Relaxed structures: Pm-3m HfIr3(100) on P63/mmc AlTi4N3(0001)

6 cells of HfIr3(100) on 12 of AlTi4N3(0001), with [012] along [11-20]; the film is strained by +3.3% and −3.5% in the plane and +0.3% along its normal. The learned potential PET-MAD placed the film on the substrate, for up to three pairs of terminations. DFT then relaxed up to 6 Å on each side of the interface, with the rest of the substrate held and the rest of the film rigid, and the same atoms of each slab alone.

The interface (12 Al, 18 Hf, 54 Ir, 36 N and 48 Ti atoms), relaxed in r2SCAN+rVV10:
168
Lattice="-8.9354 0 0 2.9785 -10.3178 0 0 0 34.56" pbc="T T F"
Al -4.472 -9.463 6.59
Al -1.493 -9.463 6.59
Al 1.485 -9.463 6.59
Al -5.961 -6.883 6.59
Al -2.982 -6.883 6.59
Al -0.004 -6.883 6.59
Al -7.45 -4.304 6.59
Al -4.472 -4.304 6.59
Al -1.493 -4.304 6.59
Al -5.961 -1.724 6.59
Al -2.982 -1.724 6.59
Al -0.004 -1.724 6.59
Ti -4.472 -7.74 8.811
Ti -1.494 -7.74 8.811
Ti 1.485 -7.74 8.811
Ti -5.961 -5.16 8.811
Ti -2.983 -5.16 8.811
Ti -0.004 -5.16 8.811
Ti -7.45 -2.581 8.811
Ti -4.472 -2.581 8.811
Ti -1.494 -2.581 8.811
Ti -5.961 -0.001 8.811
Ti -2.983 -0.001 8.811
Ti -0.004 -0.001 8.811
N -5.961 -8.599 9.964
N -2.982 -8.599 9.964
N -0.004 -8.599 9.964
N -4.471 -6.019 9.964
N -1.493 -6.019 9.964
N 1.486 -6.019 9.964
N -5.961 -3.44 9.964
N -2.982 -3.44 9.964
N -0.004 -3.44 9.964
N -7.45 -0.861 9.964
N -4.471 -0.861 9.964
N -1.493 -0.861 9.964
Ti -4.474 -9.459 11.16
Ti -1.496 -9.459 11.16
Ti 1.482 -9.459 11.16
Ti -5.964 -6.88 11.16
Ti -2.985 -6.88 11.16
Ti -0.007 -6.88 11.16
Ti -7.453 -4.3 11.16
Ti -4.474 -4.3 11.16
Ti -1.496 -4.3 11.16
Ti -5.964 -1.721 11.16
Ti -2.985 -1.721 11.16
Ti -0.007 -1.721 11.16
N -4.46 -7.746 12.387
N -1.487 -7.741 12.394
N 1.487 -7.739 12.392
N -5.961 -5.154 12.39
N -2.987 -5.144 12.395
N -0.014 -5.147 12.392
N -7.461 -2.576 12.404
N -4.485 -2.575 12.409
N -1.509 -2.57 12.412
N -5.955 -0.011 12.402
N -2.986 -0.002 12.409
N -0.009 -0.011 12.403
Ti -5.941 -8.596 13.634
Ti -4.473 -6.038 13.637
Ti -1.503 -6.001 13.64
Ti 1.46 -5.998 13.629
Ti -2.962 -8.618 13.65
Ti 0.009 -8.6 13.655
Ti -5.977 -3.442 13.671
Ti -3.008 -3.432 13.672
Ti -0.039 -3.424 13.667
Ti -7.441 -0.866 13.664
Ti -4.458 -0.875 13.7
Ti -1.495 -0.846 13.683
N -4.417 -9.485 14.82
N -1.462 -9.47 14.849
N -5.922 -6.9 14.789
N -2.985 -6.899 14.831
N 0.003 -6.86 14.844
N 1.502 -9.433 14.863
N -7.479 -4.296 14.867
N -4.506 -4.314 14.857
N -1.558 -4.267 14.895
N -5.959 -1.744 14.875
N -3.008 -1.699 14.905
N -0.026 -1.69 14.907
Ti -5.939 -10.259 16.015
Ti -4.424 -7.815 16.004
Ti -1.475 -7.704 15.968
Ti 1.534 -7.665 15.957
Ti -6.007 -5.238 15.966
Ti -3.032 -5.175 16.016
Ti -0.083 -5.118 16.02
Ti -7.517 -2.605 16.029
Ti -1.579 -2.509 16.125
Ti -5.892 -0.053 16.083
Ti 0.02 -10.223 16.16
Ti -4.537 -2.64 16.164
Ir -1.732 -6.308 17.992
Ir -4.306 -9.721 18.091
Ir -5.412 -7.169 18.079
Ir 0.957 -5.704 18.126
Ir -2.899 -3.845 18.128
Ir -0.083 -3.151 18.101
Ir -1.535 -9.017 18.16
Ir 1.059 -8.38 18.194
Ir -5.469 -4.508 18.192
Ir -6.357 -2.062 18.168
Ir -3.694 -1.274 18.16
Ir -1.035 -0.507 18.151
Ir -3.886 -5.562 20.048
Ir -6.002 -9.025 20.098
Hf -3.239 -8.099 20.086
Ir -0.451 -7.314 20.146
Ir -7.316 -3.844 20.109
Ir -1.911 -2.16 20.106
Hf -8.153 -1.274 20.11
Ir -5.463 -0.382 20.093
Hf 0.225 -9.931 20.235
Hf -1.124 -4.72 20.165
Hf -4.614 -2.939 20.229
Hf -6.64 -6.434 20.342
Ir -4.184 -9.866 22.093
Ir -1.476 -9.002 22.109
Ir 1.27 -8.181 22.134
Ir -4.889 -7.295 22.128
Ir -2.192 -6.428 22.107
Ir 0.538 -5.574 22.136
Ir -5.621 -4.692 22.123
Ir -2.902 -3.856 22.113
Ir -0.182 -2.998 22.105
Ir -6.416 -2.123 22.111
Ir -3.685 -1.272 22.122
Ir -0.939 -0.429 22.113
Hf 0.296 -9.873 24.061
Ir -5.905 -9.012 24.105
Hf -3.179 -8.153 24.061
Ir -0.445 -7.292 24.105
Hf -6.654 -6.434 24.061
Ir -3.92 -5.573 24.105
Hf -1.193 -4.714 24.061
Ir -7.394 -3.853 24.105
Hf -4.668 -2.994 24.061
Ir -1.934 -2.134 24.105
Hf -8.143 -1.275 24.061
Ir -5.409 -0.414 24.105
Ir -4.169 -9.877 26.08
Ir -1.434 -9.014 26.069
Ir 1.292 -8.157 26.08
Ir -4.909 -7.294 26.069
Ir -2.183 -6.437 26.08
Ir 0.552 -5.574 26.069
Ir -5.658 -4.718 26.08
Ir -2.923 -3.855 26.069
Ir -0.197 -2.998 26.08
Ir -6.398 -2.135 26.069
Ir -3.672 -1.278 26.08
Ir -0.937 -0.415 26.069
Hf 0.298 -9.872 27.997
Ir -5.903 -9.017 27.989
Hf -3.177 -8.153 27.997
Ir -0.443 -7.298 27.989
Hf -6.652 -6.433 27.997
Ir -3.918 -5.578 27.989
Hf -1.191 -4.713 27.997
Ir -7.393 -3.859 27.989
Hf -4.666 -2.994 27.997
Ir -1.932 -2.139 27.989
Hf -8.141 -1.274 27.997
Ir -5.407 -0.419 27.989

The strained slab of Pm-3m HfIr3(100) alone (18 Hf and 54 Ir atoms), relaxed in r2SCAN+rVV10:
72
Lattice="-8.9354 0 0 2.9785 -10.3178 0 0 0 23.04" pbc="T T F"
Ir -4.177 -9.874 6.65
Ir -1.446 -9.012 6.645
Ir 1.283 -8.155 6.65
Ir -4.921 -7.293 6.645
Ir -2.192 -6.435 6.65
Ir 0.54 -5.573 6.645
Ir -5.666 -4.715 6.65
Ir -2.935 -3.853 6.645
Ir -0.206 -2.996 6.65
Ir -6.41 -2.134 6.645
Ir -3.681 -1.276 6.65
Ir -0.95 -0.414 6.645
Hf 0.291 -9.873 8.536
Ir -5.914 -9.014 8.532
Hf -3.184 -8.154 8.536
Ir -0.453 -7.294 8.532
Hf -6.659 -6.434 8.536
Ir -3.928 -5.574 8.532
Hf -1.199 -4.715 8.536
Ir -7.403 -3.855 8.532
Hf -4.673 -2.995 8.536
Ir -1.943 -2.135 8.532
Hf -8.148 -1.275 8.536
Ir -5.418 -0.415 8.532
Ir -4.177 -9.873 10.509
Ir -1.447 -9.013 10.51
Ir 1.284 -8.153 10.509
Ir -4.922 -7.293 10.51
Ir -2.191 -6.434 10.509
Ir 0.539 -5.574 10.51
Ir -5.666 -4.714 10.509
Ir -2.936 -3.854 10.51
Ir -0.206 -2.994 10.509
Ir -6.411 -2.134 10.51
Ir -3.681 -1.275 10.509
Ir -0.95 -0.415 10.51
Hf 0.288 -9.873 12.447
Hf -3.186 -8.153 12.447
Hf -6.661 -6.434 12.447
Hf -1.201 -4.714 12.447
Hf -4.676 -2.994 12.447
Hf -8.15 -1.275 12.447
Ir -5.913 -9.012 12.491
Ir -0.452 -7.293 12.491
Ir -3.927 -5.573 12.491
Ir -7.402 -3.853 12.491
Ir -1.942 -2.134 12.491
Ir -5.416 -0.414 12.491
Ir -4.176 -9.877 14.466
Ir -1.441 -9.014 14.455
Ir 1.284 -8.157 14.466
Ir -4.916 -7.294 14.455
Ir -2.191 -6.438 14.466
Ir 0.544 -5.575 14.455
Ir -5.666 -4.718 14.466
Ir -2.931 -3.855 14.455
Ir -0.205 -2.998 14.466
Ir -6.405 -2.135 14.455
Ir -3.68 -1.279 14.466
Ir -0.945 -0.416 14.455
Hf 0.29 -9.873 16.383
Ir -5.911 -9.018 16.375
Hf -3.185 -8.153 16.383
Ir -0.451 -7.298 16.375
Hf -6.659 -6.434 16.383
Ir -3.925 -5.579 16.375
Hf -1.199 -4.714 16.383
Ir -7.4 -3.859 16.375
Hf -4.674 -2.994 16.383
Ir -1.94 -2.139 16.375
Hf -8.149 -1.275 16.383
Ir -5.415 -0.42 16.375

The interface (12 Al, 18 Hf, 54 Ir, 36 N and 48 Ti atoms), relaxed in r2SCAN+rVV10:
168
Lattice="-8.9354 0 0 2.9785 -10.3178 0 0 0 34.56" pbc="T T F"
Ti -4.466 -7.744 6.759
Ti -1.487 -7.744 6.759
Ti 1.491 -7.744 6.759
Ti -5.955 -5.165 6.759
Ti -2.977 -5.165 6.759
Ti 0.002 -5.165 6.759
Ti -7.444 -2.586 6.759
Ti -4.466 -2.586 6.759
Ti -1.487 -2.586 6.759
Ti -5.955 -0.006 6.759
Ti -2.977 -0.006 6.759
Ti 0.002 -0.006 6.759
N -4.466 -9.459 7.892
N -1.488 -9.459 7.892
N 1.49 -9.459 7.892
N -5.956 -6.879 7.892
N -2.977 -6.879 7.892
N 0.001 -6.879 7.892
N -7.445 -4.3 7.892
N -4.466 -4.3 7.892
N -1.488 -4.3 7.892
N -5.956 -1.72 7.892
N -2.977 -1.72 7.892
N 0.001 -1.72 7.892
Ti -5.956 -8.599 9.124
Ti -2.978 -8.599 9.124
Ti 0 -8.599 9.124
Ti -4.467 -6.02 9.124
Ti -1.489 -6.02 9.124
Ti 1.49 -6.02 9.124
Ti -5.956 -3.44 9.124
Ti -2.978 -3.44 9.124
Ti 0.001 -3.44 9.124
Ti -7.446 -0.861 9.124
Ti -4.467 -0.861 9.124
Ti -1.489 -0.861 9.124
N -4.463 -7.739 10.362
N -1.485 -7.739 10.362
N 1.494 -7.739 10.362
N -5.953 -5.16 10.362
N -2.974 -5.16 10.362
N 0.004 -5.16 10.362
N -7.442 -2.581 10.362
N -4.463 -2.581 10.362
N -1.485 -2.581 10.362
N -8.931 -0.001 10.362
N -5.953 -0.001 10.362
N -2.974 -0.001 10.362
Ti -4.47 -9.46 11.624
Ti -1.475 -9.466 11.643
Ti 1.483 -9.451 11.647
Ti -5.943 -6.879 11.621
Ti -2.956 -6.894 11.617
Ti 0.021 -6.885 11.637
Ti -7.449 -4.297 11.598
Ti -4.455 -4.309 11.592
Ti -1.482 -4.298 11.605
Ti -5.959 -1.719 11.599
Ti -2.984 -1.718 11.62
Ti -0.014 -1.706 11.604
N -5.946 -8.579 12.832
N -1.42 -6.054 12.834
N -4.44 -6.018 12.826
N 1.52 -6.005 12.819
N -2.987 -3.463 12.808
N -6.003 -3.41 12.785
N -0.022 -3.417 12.782
N -4.478 -0.88 12.83
N -1.502 -0.853 12.827
N -7.487 -0.832 12.786
N -2.951 -8.627 12.851
N 0.039 -8.618 12.859
Ti -2.902 -5.22 13.898
Ti -5.925 -5.095 13.89
Ti 0.049 -5.122 13.94
Ti -4.503 -2.638 13.898
Ti -7.538 -2.509 13.897
Ti 2.936 -10.264 14.016
Ti -1.409 -7.805 14.038
Ti -4.407 -7.716 13.956
Ti 1.539 -7.684 14.046
Ti -1.536 -2.605 13.95
Ti -5.982 -0.049 13.954
Ti -2.998 -0.062 14.064
Al -1.914 -9.697 16.339
Al -2.829 -7.145 16.348
Al -0.063 -6.454 16.328
Al -3.645 -4.54 16.317
Al -0.733 -3.834 16.331
Al -6.757 -3.059 16.337
Al -1.402 -1.214 16.339
Al 0.763 -8.992 16.384
Al -5.521 -8.215 16.36
Al -4.123 -1.941 16.432
Al -7.58 -0.446 16.364
Al -6.285 -5.658 16.461
Ir 2.539 -9.866 18.013
Ir -3.713 -8.963 18.038
Ir -1.033 -8.08 18.013
Ir 1.705 -7.296 17.999
Ir -4.489 -6.395 18.041
Ir -1.79 -5.511 18.008
Ir 0.958 -4.692 18.02
Ir -2.432 -2.935 18.012
Ir 0.325 -2.117 18.002
Ir -5.914 -1.216 18.034
Ir -3.182 -0.332 17.994
Ir -5.195 -3.805 18.071
Ir -1.962 -9.818 19.978
Hf 0.753 -8.971 20.013
Ir -5.464 -8.118 19.977
Hf -2.729 -7.249 20.03
Ir -0.018 -6.389 19.966
Hf -6.218 -5.539 20.01
Ir -3.457 -4.67 19.986
Hf -0.736 -3.809 20.032
Ir -6.943 -2.949 19.981
Hf -4.185 -2.078 20.011
Ir -1.456 -1.234 19.965
Hf -7.676 -0.372 20.022
Ir 2.497 -9.829 21.962
Ir -3.714 -8.969 21.963
Ir -0.987 -8.109 21.965
Ir 1.74 -7.253 21.957
Ir -4.468 -6.388 21.958
Ir -1.728 -5.53 21.968
Ir 1.003 -4.672 21.961
Ir -5.203 -3.809 21.962
Ir -2.473 -2.949 21.962
Ir 0.261 -2.09 21.968
Ir -5.939 -1.23 21.958
Ir -3.208 -0.367 21.957
Ir -1.974 -9.828 23.95
Hf 0.752 -8.969 23.906
Ir -5.449 -8.108 23.95
Hf -2.723 -7.25 23.906
Ir 0.012 -6.389 23.95
Hf -6.197 -5.53 23.906
Ir -3.463 -4.669 23.95
Hf -0.737 -3.81 23.906
Ir -6.938 -2.95 23.95
Hf -4.212 -2.091 23.906
Ir -1.478 -1.23 23.95
Hf -7.687 -0.371 23.906
Ir 2.497 -9.83 25.914
Ir -3.713 -8.973 25.925
Ir -0.978 -8.11 25.914
Ir 1.748 -7.254 25.925
Ir -4.452 -6.391 25.914
Ir -1.727 -5.534 25.925
Ir 1.008 -4.671 25.914
Ir -5.202 -3.814 25.925
Ir -2.467 -2.951 25.914
Ir 0.259 -2.095 25.925
Ir -5.942 -1.232 25.914
Ir -3.216 -0.375 25.925
Ir -1.972 -9.834 27.834
Hf 0.754 -8.969 27.842
Ir -5.447 -8.114 27.834
Hf -2.721 -7.249 27.842
Ir 0.013 -6.394 27.834
Hf -6.196 -5.53 27.842
Ir -3.462 -4.675 27.834
Hf -0.735 -3.81 27.842
Ir -6.936 -2.955 27.834
Hf -4.21 -2.091 27.842
Ir -1.476 -1.236 27.834
Hf -7.685 -0.371 27.842

The interface (12 Al, 18 Hf, 54 Ir, 36 N and 48 Ti atoms), relaxed in r2SCAN+rVV10:
168
Lattice="-8.9354 0 0 2.9785 -10.3178 0 0 0 35.84" pbc="T T F"
Al -4.472 -9.463 7.129
Al -1.493 -9.463 7.129
Al 1.485 -9.463 7.129
Al -5.961 -6.883 7.129
Al -2.982 -6.883 7.129
Al -0.004 -6.883 7.129
Al -7.45 -4.304 7.129
Al -4.472 -4.304 7.129
Al -1.493 -4.304 7.129
Al -5.961 -1.724 7.129
Al -2.982 -1.724 7.129
Al -0.004 -1.724 7.129
Ti -4.472 -7.74 9.35
Ti -1.494 -7.74 9.35
Ti 1.485 -7.74 9.35
Ti -5.961 -5.16 9.35
Ti -2.983 -5.16 9.35
Ti -0.004 -5.16 9.35
Ti -7.45 -2.581 9.35
Ti -4.472 -2.581 9.35
Ti -1.494 -2.581 9.35
Ti -5.961 -0.001 9.35
Ti -2.983 -0.001 9.35
Ti -0.004 -0.001 9.35
N -5.961 -8.599 10.503
N -2.982 -8.599 10.503
N -0.004 -8.599 10.503
N -4.471 -6.019 10.503
N -1.493 -6.019 10.503
N 1.486 -6.019 10.503
N -5.961 -3.44 10.503
N -2.982 -3.44 10.503
N -0.004 -3.44 10.503
N -7.45 -0.861 10.503
N -4.471 -0.861 10.503
N -1.493 -0.861 10.503
Ti -4.474 -9.459 11.698
Ti -1.496 -9.459 11.698
Ti 1.482 -9.459 11.698
Ti -5.964 -6.88 11.698
Ti -2.985 -6.88 11.698
Ti -0.007 -6.88 11.698
Ti -7.453 -4.3 11.698
Ti -4.474 -4.3 11.698
Ti -1.496 -4.3 11.698
Ti -5.964 -1.721 11.698
Ti -2.985 -1.721 11.698
Ti -0.007 -1.721 11.698
N -4.46 -7.743 12.931
N -1.49 -7.739 12.944
N 1.496 -7.747 12.931
N -5.96 -5.157 12.93
N -2.977 -5.151 12.937
N -0.006 -5.157 12.936
N -7.46 -2.575 12.947
N -4.484 -2.569 12.941
N -1.501 -2.58 12.946
N -2.986 -0.005 12.945
N -0.004 -0.013 12.943
N -5.965 -0.001 12.951
Ti -5.925 -8.62 14.181
Ti -2.977 -8.598 14.221
Ti 0.005 -8.595 14.193
Ti -4.469 -6.028 14.172
Ti -1.488 -6.011 14.202
Ti 1.478 -6.023 14.178
Ti -5.966 -3.446 14.196
Ti -3.009 -3.426 14.209
Ti -0.022 -3.443 14.217
Ti -7.452 -0.867 14.235
Ti -4.468 -0.859 14.21
Ti -1.49 -0.859 14.211
N -5.918 -6.899 15.347
N -4.439 -9.477 15.411
N 1.516 -9.482 15.379
N -1.479 -9.437 15.409
N -2.964 -6.862 15.396
N 0.037 -6.886 15.384
N -7.469 -4.324 15.388
N -4.529 -4.292 15.402
N -1.497 -4.302 15.425
N -5.985 -1.72 15.42
N -3.023 -1.682 15.437
N -0.014 -1.743 15.43
Ti 1.604 -7.78 16.449
Ti -5.988 -5.237 16.494
Ti -3.042 -5.081 16.483
Ti -1.61 -2.599 16.531
Ti -2.955 -10.311 16.622
Ti 0.032 -10.244 16.578
Ti -4.411 -7.72 16.557
Ti -1.457 -7.708 16.56
Ti -0.001 -5.191 16.567
Ti -7.452 -2.625 16.603
Ti -4.533 -2.576 16.613
Ti -8.918 -0.053 16.591
Ir 1.585 -10.194 18.8
Ir -1.908 -8.582 18.847
Ir -5.346 -6.68 18.773
Ir -3.153 -3.342 18.771
Ir -6.764 -1.508 18.822
Ir 0.215 -4.988 18.988
Hf -5.956 -4.04 19.05
Hf -4.616 -9.289 19.064
Hf 0.793 -7.63 19.062
Hf -2.546 -5.995 19.062
Hf -0.473 -2.372 19.092
Hf -4.086 -0.814 19.069
Ir -0.122 -9.35 20.904
Ir -6.329 -8.452 20.89
Ir -3.587 -7.616 20.903
Ir -0.83 -6.756 20.931
Ir -7.001 -5.864 20.89
Ir -4.286 -5.024 20.881
Ir -1.562 -4.168 20.9
Ir -7.739 -3.277 20.948
Ir -5.022 -2.446 20.926
Ir -2.295 -1.593 20.907
Ir -8.506 -0.695 20.927
Ir -2.829 -10.192 20.976
Ir 1.65 -10.18 22.9
Hf -4.564 -9.314 22.905
Ir -1.829 -8.463 22.906
Hf 0.911 -7.605 22.895
Ir -5.303 -6.742 22.89
Hf -2.569 -5.881 22.895
Ir 0.178 -5.023 22.905
Hf -6.023 -4.17 22.903
Ir -3.288 -3.307 22.894
Hf -0.577 -2.442 22.9
Ir -6.778 -1.584 22.915
Hf -4.041 -0.727 22.906
Ir -2.811 -10.182 24.859
Ir -0.079 -9.322 24.866
Ir -6.286 -8.462 24.859
Ir -3.554 -7.603 24.866
Ir -0.826 -6.743 24.859
Ir -7.029 -5.883 24.866
Ir -4.301 -5.023 24.859
Ir -1.569 -4.164 24.866
Ir -7.775 -3.304 24.859
Ir -5.044 -2.444 24.866
Ir -2.315 -1.584 24.859
Ir -8.518 -0.724 24.866
Ir 1.655 -10.181 26.85
Hf -4.547 -9.32 26.806
Ir -1.82 -8.462 26.85
Hf 0.913 -7.6 26.806
Ir -5.295 -6.742 26.85
Hf -2.562 -5.881 26.806
Ir 0.166 -5.022 26.85
Hf -6.037 -4.161 26.806
Ir -3.309 -3.303 26.85
Hf -0.576 -2.442 26.806
Ir -6.784 -1.583 26.85
Hf -4.051 -0.722 26.806
Ir -2.811 -10.186 28.703
Ir -0.081 -9.321 28.707
Ir -6.286 -8.466 28.703
Ir -3.556 -7.601 28.707
Ir -0.826 -6.747 28.703
Ir -7.031 -5.882 28.707
Ir -4.3 -5.027 28.703
Ir -1.57 -4.162 28.707
Ir -7.775 -3.308 28.703
Ir -5.045 -2.442 28.707
Ir -2.315 -1.588 28.703
Ir -8.52 -0.723 28.707

The strained slab of Pm-3m HfIr3(100) alone (18 Hf and 54 Ir atoms), relaxed in r2SCAN+rVV10:
72
Lattice="-8.9354 0 0 2.9785 -10.3178 0 0 0 23.04" pbc="T T F"
Ir 1.656 -10.194 6.691
Hf -4.551 -9.333 6.684
Ir -1.819 -8.474 6.691
Hf 0.91 -7.614 6.684
Ir -5.294 -6.754 6.691
Hf -2.565 -5.894 6.684
Ir 0.167 -5.035 6.691
Hf -6.04 -4.174 6.684
Ir -3.308 -3.315 6.691
Hf -0.579 -2.455 6.684
Ir -6.783 -1.596 6.691
Hf -4.054 -0.735 6.684
Ir -2.812 -10.193 8.592
Ir -0.082 -9.334 8.597
Ir -6.287 -8.474 8.592
Ir -3.557 -7.614 8.597
Ir -0.827 -6.754 8.592
Ir -7.032 -5.894 8.597
Ir -4.302 -5.034 8.592
Ir -1.571 -4.175 8.597
Ir -7.777 -3.315 8.592
Ir -5.046 -2.455 8.597
Ir -2.316 -1.595 8.592
Ir -8.521 -0.735 8.597
Ir 1.656 -10.193 10.571
Hf -4.55 -9.333 10.582
Ir -1.819 -8.474 10.571
Hf 0.91 -7.614 10.582
Ir -5.294 -6.754 10.571
Hf -2.564 -5.894 10.582
Ir 0.166 -5.034 10.571
Hf -6.039 -4.174 10.582
Ir -3.309 -3.315 10.571
Hf -0.579 -2.455 10.582
Ir -6.783 -1.595 10.571
Hf -4.054 -0.735 10.582
Ir -2.813 -10.193 12.534
Ir -0.081 -9.333 12.541
Ir -6.288 -8.473 12.534
Ir -3.556 -7.614 12.541
Ir -0.827 -6.753 12.534
Ir -7.031 -5.894 12.541
Ir -4.302 -5.034 12.534
Ir -1.57 -4.174 12.541
Ir -7.777 -3.314 12.534
Ir -5.045 -2.455 12.541
Ir -2.316 -1.595 12.534
Ir -8.52 -0.735 12.541
Ir 1.653 -10.192 14.525
Hf -4.549 -9.331 14.481
Ir -1.821 -8.472 14.525
Hf 0.912 -7.611 14.481
Ir -5.296 -6.753 14.525
Hf -2.563 -5.891 14.481
Ir 0.164 -5.033 14.525
Hf -6.038 -4.172 14.481
Ir -3.311 -3.313 14.525
Hf -0.578 -2.452 14.481
Ir -6.785 -1.594 14.525
Hf -4.052 -0.733 14.481
Ir -2.813 -10.197 16.378
Ir -0.083 -9.332 16.382
Ir -6.287 -8.477 16.378
Ir -3.557 -7.612 16.382
Ir -0.827 -6.758 16.378
Ir -7.032 -5.893 16.382
Ir -4.302 -5.038 16.378
Ir -1.572 -4.173 16.382
Ir -7.777 -3.318 16.378
Ir -5.047 -2.453 16.382
Ir -2.316 -1.599 16.378
Ir -8.521 -0.734 16.382
